Relaxed crystal structures

HgGaAlSe4 (I-4), relaxed in HSE06+D3:
{"group": "I-4", "cell": {"a": 5.691, "c": 10.63}, "sites": [["Hg", "2a", 0, 0, 0], ["Ga", "2b", 0, 0, 0.5], ["Al", "2c", 0, 0.5, 0.25], ["Se", "8g", 0.2227, 0.2413, 0.6417]]}

AgGaSnSe4 (I-4), relaxed in HSE06+D3:
{"group": "I-4", "cell": {"a": 5.795, "c": 10.721}, "sites": [["Ag", "2a", 0, 0, 0], ["Ga", "2c", 0, 0.5, 0.25], ["Sn", "2b", 0, 0, 0.5], ["Se", "8g", 0.2332, 0.2533, 0.6447]]}

CdInAlTe4 (I-4), relaxed in HSE06+D3:
{"group": "I-4", "cell": {"a": 6.087, "c": 12.036}, "sites": [["Cd", "2a", 0, 0, 0], ["In", "2c", 0, 0.5, 0.25], ["Al", "2b", 0, 0, 0.5], ["Te", "8g", 0.2059, 0.2643, 0.6341]]}

CdIn2Te4 (I-4), relaxed in HSE06+D3:
{"group": "I-4", "cell": {"a": 6.185, "c": 12.265}, "sites": [["Cd", "2a", 0, 0, 0], ["In", "2c", 0, 0.5, 0.25], ["In", "2b", 0, 0, 0.5], ["Te", "8g", 0.2192, 0.2763, 0.6395]]}

CdIn2Se4 (I-4), relaxed in HSE06+D3:
{"group": "I-4", "cell": {"a": 5.809, "c": 11.424}, "sites": [["Cd", "2a", 0, 0, 0], ["In", "2c", 0, 0.5, 0.25], ["In", "2b", 0, 0, 0.5], ["Se", "8g", 0.2216, 0.2698, 0.6391]]}
